Relaxed structures: P4/nmm NdSF(001) on P21/c La2Si2O7(001)

6 cells of NdSF(001) on 2 of La2Si2O7(001), with [110] along [100]; the film is strained by +4.9% and −2.5% in the plane and −1.1% along its normal. The learned potential PET-MAD placed the film on the substrate, for up to three pairs of terminations. DFT then relaxed up to 6 Å on each side of the interface, with the rest of the substrate held and the rest of the film rigid, and the same atoms of each slab alone.

The interface (36 F, 24 La, 36 Nd, 84 O, 36 S and 24 Si atoms), relaxed in r2SCAN+rVV10:
240
Lattice="5.4243 0 0 0 17.4915 0 0 0 53.76" pbc="T T F"
O 3.498 3.251 6.75
O 3.498 11.997 6.75
La 1.684 2.153 7.288
La 1.684 10.898 7.288
O 0.544 3.92 7.374
O 0.544 12.666 7.374
Si 4.408 4.219 7.693
O 4.05 5.777 7.728
Si 4.408 12.964 7.693
O 4.05 14.523 7.728
O 1.246 6.981 8.898
O 1.246 15.727 8.898
O 0.098 1.232 8.961
La 4.316 7.543 8.985
O 0.098 9.978 8.961
La 4.316 16.289 8.985
O 2.94 1.236 9.195
O 4.152 3.617 9.237
O 2.94 9.982 9.195
O 4.152 12.363 9.237
Si 4.285 2.062 9.662
Si 4.285 10.808 9.662
Si 1.471 6.635 10.441
Si 1.471 15.381 10.441
O 1.414 5.079 10.912
O 2.853 7.35 10.945
O 1.414 13.825 10.912
O 2.853 16.096 10.945
La 1.464 0.928 11.21
O 4.529 1.913 11.248
O 0.222 7.448 11.167
La 1.464 9.674 11.21
O 4.529 10.659 11.248
O 0.222 16.194 11.167
O 1.965 2.873 12.339
O 1.965 11.619 12.339
Si 1.575 4.435 12.403
Si 1.575 13.181 12.403
La 4.201 7.076 13.09
La 4.201 15.822 13.09
O 2.808 5.109 13.217
O 2.808 13.854 13.217
O 0.219 4.668 13.283
O 0.219 13.414 13.283
O 2.728 0.295 13.38
O 0.138 0.736 13.446
O 2.728 9.041 13.38
O 0.138 9.482 13.446
La 4.169 2.703 13.574
La 4.169 11.449 13.574
Si 1.371 0.062 14.261
O 0.981 7.246 14.324
Si 1.371 8.808 14.261
O 0.981 15.992 14.324
La 1.494 5.317 15.444
O 3.78 6.428 15.389
La 1.494 14.063 15.444
O 3.78 15.173 15.389
O 2.77 3.097 15.58
O 2.77 11.843 15.58
O 1.542 0.685 15.754
O 0.181 3.019 15.836
O 1.542 9.431 15.754
O 0.181 11.764 15.836
Si 1.545 2.225 16.26
Si 1.545 10.971 16.26
Si 4.066 6.52 16.972
Si 4.066 15.266 16.972
O 0.006 5.727 17.396
O 0.006 14.473 17.396
O 4.07 8.061 17.478
O 4.07 16.806 17.478
O 2.841 5.648 17.652
O 2.841 14.394 17.652
O 1.832 2.318 17.843
La 4.117 3.428 17.788
O 1.832 11.064 17.843
La 4.117 12.174 17.788
O 4.63 1.5 18.908
O 4.63 10.246 18.908
Si 4.24 8.684 18.971
Si 4.24 17.43 18.971
La 1.442 6.043 19.658
La 1.442 14.788 19.658
O 0.049 8.01 19.786
O 0.049 16.756 19.786
O 5.393 4.078 19.949
O 2.884 8.451 19.852
O 5.393 12.824 19.949
O 2.884 17.197 19.852
O 2.803 3.637 20.015
O 2.803 12.383 20.015
La 1.41 1.67 20.142
La 1.41 10.415 20.142
Si 4.033 4.344 20.809
O 3.605 5.893 20.803
Si 4.045 12.99 20.888
O 3.7 14.566 21.057
La 4.155 7.812 21.949
O 0.836 6.3 21.967
O 1.143 15.732 21.97
La 4.152 16.642 21.997
O 5.398 1.375 22.071
O 0.035 9.912 22.11
O 4.215 12.243 22.325
O 2.812 1.546 22.438
O 4.193 3.821 22.359
O 2.862 9.905 22.36
Si 4.23 2.253 22.834
Si 4.209 10.707 22.886
Si 1.146 6.412 23.526
Si 1.366 15.712 23.557
O 2.606 7.053 23.813
O 2.599 16.678 24.043
O 5.419 7.416 24.132
O 1.964 14.28 24.08
O 1.688 11.711 24.196
O 0.003 16.267 24.241
La 1.388 1.379 24.414
O 4.637 2.126 24.377
O 0.869 5.041 24.398
La 1.359 9.604 24.375
O 4.474 10.323 24.423
Si 1.279 13.025 24.964
O 5.152 13.386 24.996
La 4.031 5.79 25.313
O 2.209 3.246 25.513
La 3.783 14.915 25.582
Si 1.307 4.48 25.975
O 2.097 13.201 26.364
O 2.029 5.874 26.521
O 5.28 4.265 26.667
S 2.046 9.839 27.738
S 4.762 7.168 27.843
S 4.984 0.938 27.973
S 2.24 15.836 28.032
S 4.812 13.03 28.058
S 2.268 3.78 28.436
Nd 2.107 12.788 28.606
Nd 2.104 6.852 28.73
Nd 4.954 3.869 28.944
Nd 4.808 9.854 28.896
Nd 2.237 1.039 29.076
Nd 4.928 15.688 29.202
F 0.78 5.535 30.396
F 3.561 5.552 30.434
F 0.771 8.39 30.373
F 3.48 8.427 30.393
F 0.778 11.262 30.376
F 3.481 11.255 30.378
F 0.883 14.207 30.498
F 3.516 14.247 30.541
F 0.804 2.441 30.564
F 3.625 2.422 30.571
F 0.879 17.103 30.572
F 3.564 17.117 30.572
Nd 2.198 4.02 31.965
Nd 4.881 6.934 31.991
Nd 2.164 9.831 31.981
Nd 4.885 12.717 31.969
Nd 4.909 1.079 32.124
Nd 2.193 15.619 32.097
S 2.183 1.079 32.869
S 4.896 3.994 32.869
S 2.183 6.909 32.869
S 4.896 9.825 32.869
S 2.183 12.74 32.869
S 4.896 15.655 32.869
S 4.896 1.078 34.914
S 2.183 3.993 34.914
S 4.896 6.909 34.914
S 2.183 9.824 34.914
S 4.896 12.739 34.914
S 2.183 15.654 34.914
Nd 2.182 1.079 35.755
Nd 4.894 3.994 35.755
Nd 2.182 6.91 35.755
Nd 4.894 9.825 35.755
Nd 2.182 12.74 35.755
Nd 4.894 15.655 35.755
F 0.826 2.536 37.303
F 3.538 2.536 37.305
F 0.826 5.451 37.305
F 3.538 5.451 37.303
F 0.826 8.367 37.303
F 3.538 8.367 37.305
F 0.826 11.282 37.305
F 3.538 11.282 37.303
F 0.826 14.197 37.303
F 3.538 14.197 37.305
F 0.826 17.112 37.305
F 3.538 17.112 37.303
Nd 4.895 1.081 38.852
Nd 2.183 3.996 38.852
Nd 4.895 6.911 38.852
Nd 2.183 9.826 38.852
Nd 4.895 12.742 38.852
Nd 2.183 15.657 38.852
S 2.183 1.079 39.693
S 4.896 3.994 39.693
S 2.183 6.909 39.693
S 4.896 9.825 39.693
S 2.183 12.74 39.693
S 4.896 15.655 39.693
S 4.896 1.078 41.738
S 2.183 3.993 41.738
S 4.896 6.909 41.738
S 2.183 9.824 41.738
S 4.896 12.739 41.738
S 2.183 15.654 41.738
Nd 2.183 1.077 42.625
Nd 4.895 3.992 42.625
Nd 2.183 6.907 42.625
Nd 4.895 9.822 42.625
Nd 2.183 12.738 42.625
Nd 4.895 15.653 42.625
F 0.83 2.533 44.247
F 3.545 2.535 44.246
F 0.832 5.45 44.246
F 3.542 5.448 44.247
F 0.83 8.363 44.247
F 3.545 8.365 44.246
F 0.832 11.28 44.246
F 3.542 11.278 44.247
F 0.83 14.194 44.247
F 3.545 14.196 44.246
F 0.832 17.111 44.246
F 3.542 17.109 44.247
Nd 4.899 1.079 45.882
Nd 2.187 3.994 45.882
Nd 4.899 6.909 45.882
Nd 2.187 9.824 45.882
Nd 4.899 12.739 45.882
Nd 2.187 15.655 45.882
S 2.189 1.081 46.825
S 4.901 3.997 46.825
S 2.189 6.912 46.825
S 4.901 9.827 46.825
S 2.189 12.743 46.825
S 4.901 15.658 46.825

The strained slab of P4/nmm NdSF(001) alone (36 F, 36 Nd and 36 S atoms), relaxed in r2SCAN+rVV10:
108
Lattice="5.4243 0 0 0 17.4915 0 0 0 33.6" pbc="T T F"
S 4.897 1.086 7.486
S 2.185 4.001 7.486
S 4.897 6.916 7.486
S 2.185 9.832 7.486
S 4.897 12.747 7.486
S 2.185 15.662 7.486
Nd 2.185 1.087 8.416
Nd 4.897 4.002 8.416
Nd 2.185 6.917 8.416
Nd 4.897 9.832 8.416
Nd 2.185 12.747 8.416
Nd 4.897 15.663 8.416
F 0.83 2.543 9.971
F 3.541 2.544 9.971
F 0.829 5.459 9.971
F 3.542 5.459 9.971
F 0.83 8.374 9.971
F 3.542 8.374 9.971
F 0.829 11.29 9.971
F 3.542 11.289 9.971
F 0.83 14.205 9.971
F 3.541 14.205 9.971
F 0.829 17.12 9.971
F 3.542 17.12 9.971
Nd 4.898 1.086 11.518
Nd 2.186 4.001 11.518
Nd 4.898 6.917 11.518
Nd 2.186 9.832 11.518
Nd 4.898 12.747 11.518
Nd 2.186 15.662 11.518
S 2.185 1.087 12.366
S 4.898 4.002 12.366
S 2.185 6.917 12.366
S 4.898 9.832 12.366
S 2.185 12.748 12.366
S 4.898 15.663 12.366
S 4.898 1.086 14.411
S 2.185 4.001 14.411
S 4.898 6.916 14.411
S 2.185 9.832 14.411
S 4.898 12.747 14.411
S 2.185 15.662 14.411
Nd 2.184 1.087 15.252
Nd 4.896 4.002 15.252
Nd 2.184 6.917 15.252
Nd 4.896 9.832 15.252
Nd 2.184 12.748 15.252
Nd 4.896 15.663 15.252
F 0.828 2.544 16.8
F 3.54 2.544 16.801
F 0.828 5.459 16.801
F 3.54 5.459 16.8
F 0.828 8.374 16.8
F 3.54 8.374 16.801
F 0.828 11.29 16.801
F 3.54 11.29 16.8
F 0.828 14.205 16.8
F 3.54 14.205 16.801
F 0.828 17.12 16.801
F 3.54 17.12 16.8
Nd 4.897 1.088 18.349
Nd 2.184 4.004 18.349
Nd 4.897 6.919 18.349
Nd 2.184 9.834 18.349
Nd 4.897 12.749 18.349
Nd 2.184 15.665 18.349
S 2.185 1.087 19.19
S 4.898 4.002 19.19
S 2.185 6.917 19.19
S 4.898 9.832 19.19
S 2.185 12.748 19.19
S 4.898 15.663 19.19
S 4.898 1.086 21.235
S 2.185 4.001 21.235
S 4.898 6.916 21.235
S 2.185 9.832 21.235
S 4.898 12.747 21.235
S 2.185 15.662 21.235
Nd 2.185 1.084 22.121
Nd 4.897 4 22.121
Nd 2.185 6.915 22.121
Nd 4.897 9.83 22.121
Nd 2.185 12.745 22.121
Nd 4.897 15.661 22.121
F 0.832 2.54 23.743
F 3.547 2.542 23.743
F 0.834 5.458 23.743
F 3.544 5.456 23.743
F 0.832 8.371 23.743
F 3.547 8.373 23.743
F 0.834 11.288 23.743
F 3.544 11.286 23.743
F 0.832 14.201 23.743
F 3.547 14.203 23.743
F 0.834 17.119 23.743
F 3.544 17.117 23.743
Nd 4.901 1.086 25.378
Nd 2.189 4.002 25.378
Nd 4.901 6.917 25.378
Nd 2.189 9.832 25.378
Nd 4.901 12.747 25.378
Nd 2.189 15.662 25.378
S 2.191 1.089 26.322
S 4.903 4.005 26.322
S 2.191 6.92 26.322
S 4.903 9.835 26.322
S 2.191 12.75 26.322
S 4.903 15.666 26.322

The interface (36 F, 24 La, 36 Nd, 84 O, 36 S and 24 Si atoms), relaxed in r2SCAN+rVV10:
240
Lattice="5.4243 0 0 0 17.4915 0 0 0 56" pbc="T T F"
O 5.419 4.089 7.431
O 5.419 12.835 7.431
O 2.74 3.845 7.6
O 2.74 12.591 7.6
La 1.495 5.597 7.681
La 1.495 14.343 7.681
Si 4.106 4.247 8.329
Si 4.106 12.992 8.329
O 3.914 5.895 8.566
O 3.914 14.64 8.566
O 1.218 6.728 9.728
O 1.218 15.474 9.728
O 4.29 3.49 9.763
O 4.29 12.236 9.763
O 0.071 1.001 10.017
La 4.183 7.782 9.963
O 0.071 9.747 10.017
La 4.183 16.528 9.963
O 3.008 1.152 10.351
O 3.008 9.898 10.351
Si 4.346 2.062 10.535
Si 4.346 10.808 10.535
Si 1.401 6.577 11.334
Si 1.401 15.323 11.334
O 1.389 5.036 11.807
O 2.753 7.328 11.825
O 1.389 13.782 11.807
O 2.753 16.073 11.825
O 0.139 7.409 11.969
O 0.139 16.154 11.969
La 1.412 0.993 12.078
O 4.686 2.287 12.111
La 1.412 9.739 12.078
O 4.686 11.032 12.111
O 1.965 2.873 13.248
O 1.965 11.619 13.248
Si 1.575 4.435 13.312
Si 1.575 13.181 13.312
La 4.201 7.076 13.999
La 4.201 15.822 13.999
O 2.808 5.109 14.126
O 2.808 13.854 14.126
O 0.219 4.668 14.192
O 0.219 13.414 14.192
O 2.728 0.295 14.289
O 2.728 9.041 14.289
O 0.138 0.736 14.355
O 0.138 9.482 14.355
La 4.169 2.703 14.483
La 4.169 11.449 14.483
Si 1.371 0.062 15.17
O 0.981 7.246 15.233
Si 1.371 8.808 15.17
O 0.981 15.992 15.233
O 3.78 6.428 16.298
O 3.78 15.173 16.298
La 1.494 5.317 16.354
La 1.494 14.063 16.354
O 2.77 3.097 16.489
O 2.77 11.843 16.489
O 1.542 0.685 16.663
O 0.181 3.019 16.745
O 1.542 9.431 16.663
O 0.181 11.764 16.745
Si 1.545 2.225 17.169
Si 1.545 10.971 17.169
Si 4.066 6.52 17.881
Si 4.066 15.266 17.881
O 0.006 5.727 18.305
O 0.006 14.473 18.305
O 4.07 8.061 18.387
O 4.07 16.806 18.387
O 2.841 5.648 18.561
O 2.841 14.394 18.561
La 4.117 3.428 18.697
La 4.117 12.174 18.697
O 1.832 2.318 18.752
O 1.832 11.064 18.752
O 4.63 1.5 19.817
O 4.63 10.246 19.817
Si 4.24 8.684 19.88
Si 4.24 17.43 19.88
La 1.442 6.043 20.567
La 1.442 14.788 20.567
O 0.049 8.01 20.695
O 0.049 16.756 20.695
O 2.884 8.451 20.761
O 2.884 17.197 20.761
O 2.803 3.637 20.924
O 5.393 4.078 20.858
O 2.803 12.383 20.924
O 5.393 12.824 20.858
La 1.41 1.67 21.051
La 1.41 10.415 21.051
Si 4.035 4.335 21.724
O 3.587 5.878 21.748
Si 4.036 13.068 21.733
O 3.666 14.627 21.778
La 4.088 7.764 22.942
O 0.766 6.38 22.964
O 1.026 15.206 22.991
La 4.3 16.505 22.962
O 0.01 1.345 23.069
O 5.42 10.081 23.066
O 2.786 1.524 23.2
O 4.227 3.757 23.249
O 2.783 10.136 23.187
O 4.18 12.445 23.247
Si 4.175 2.195 23.673
Si 4.14 10.887 23.676
Si 1.058 6.698 24.523
Si 1.441 15.552 24.526
O 2.687 16.599 24.625
O 2.453 7.514 24.695
O 5.399 7.851 24.968
La 1.431 1.072 25.131
La 1.371 9.702 25.099
O 0.233 16.514 25.069
O 4.345 2.016 25.281
O 4.231 10.668 25.283
O 1.897 14.243 25.388
O 0.789 5.373 25.461
O 1.513 11.787 26.328
O 1.7 3.127 26.5
Si 1.318 13.402 26.652
Si 1.534 4.758 26.777
O 5.207 13.778 26.829
O 2.987 5.378 26.941
La 4.201 3.526 27.045
La 3.968 12.02 27.144
O 0.473 4.828 28.036
O 2.322 13.547 27.961
S 5.401 1.637 29.465
S 2.806 10.347 29.508
S 2.672 16.398 29.536
S 0.119 7.651 29.564
S 5.246 13.118 29.746
S 2.964 4.387 29.752
Nd 0.22 4.688 30.338
Nd 2.554 13.486 30.267
Nd 2.841 7.532 30.489
Nd 5.375 16.314 30.493
Nd 2.746 1.658 30.638
Nd 0.051 10.388 30.692
F 1.479 6.056 31.998
F 4.18 6.079 32.021
F 1.315 14.818 31.979
F 4.041 14.848 32.006
F 1.333 0.217 32.059
F 4.104 0.194 32.067
F 4.138 3.014 32.144
F 1.371 3.107 32.051
F 1.465 8.947 32.08
F 4.107 8.921 32.083
F 1.437 11.863 32.052
F 4.095 11.75 32.16
Nd 0.016 13.31 33.549
Nd 0.042 1.665 33.648
Nd 2.784 4.561 33.562
Nd 0.06 7.46 33.621
Nd 2.739 16.208 33.616
Nd 2.757 10.411 33.651
S 2.756 1.645 34.453
S 0.044 4.561 34.453
S 2.756 7.476 34.453
S 0.044 10.391 34.453
S 2.756 13.306 34.453
S 0.044 16.221 34.453
S 0.044 1.644 36.497
S 2.756 4.56 36.497
S 0.044 7.475 36.497
S 2.756 10.39 36.497
S 0.044 13.305 36.497
S 2.756 16.221 36.497
Nd 2.755 1.645 37.339
Nd 0.042 4.561 37.339
Nd 2.755 7.476 37.339
Nd 0.042 10.391 37.339
Nd 2.755 13.306 37.339
Nd 0.042 16.222 37.339
F 1.399 0.187 38.888
F 4.111 0.187 38.886
F 1.399 3.102 38.886
F 4.111 3.102 38.888
F 1.399 6.018 38.888
F 4.111 6.018 38.886
F 1.399 8.933 38.886
F 4.111 8.933 38.888
F 1.399 11.848 38.888
F 4.111 11.848 38.886
F 1.399 14.763 38.886
F 4.111 14.763 38.888
Nd 0.043 1.647 40.435
Nd 2.755 4.562 40.435
Nd 0.043 7.477 40.435
Nd 2.755 10.393 40.435
Nd 0.043 13.308 40.435
Nd 2.755 16.223 40.435
S 2.756 1.645 41.277
S 0.044 4.561 41.277
S 2.756 7.476 41.277
S 0.044 10.391 41.277
S 2.756 13.306 41.277
S 0.044 16.221 41.277
S 0.044 1.644 43.322
S 2.756 4.56 43.322
S 0.044 7.475 43.322
S 2.756 10.39 43.322
S 0.044 13.305 43.322
S 2.756 16.221 43.322
Nd 2.755 1.643 44.208
Nd 0.043 4.558 44.208
Nd 2.755 7.473 44.208
Nd 0.043 10.389 44.208
Nd 2.755 13.304 44.208
Nd 0.043 16.219 44.208
F 1.405 0.186 45.829
F 4.115 0.184 45.83
F 1.403 3.099 45.83
F 4.117 3.101 45.829
F 1.405 6.016 45.829
F 4.115 6.014 45.83
F 1.403 8.93 45.83
F 4.117 8.931 45.829
F 1.405 11.847 45.829
F 4.115 11.845 45.83
F 1.403 14.76 45.83
F 4.117 14.762 45.829
Nd 0.047 1.645 47.465
Nd 2.76 4.56 47.465
Nd 0.047 7.475 47.465
Nd 2.76 10.391 47.465
Nd 0.047 13.306 47.465
Nd 2.76 16.221 47.465
S 2.762 1.648 48.408
S 0.049 4.563 48.408
S 2.762 7.478 48.408
S 0.049 10.394 48.408
S 2.762 13.309 48.408
S 0.049 16.224 48.408
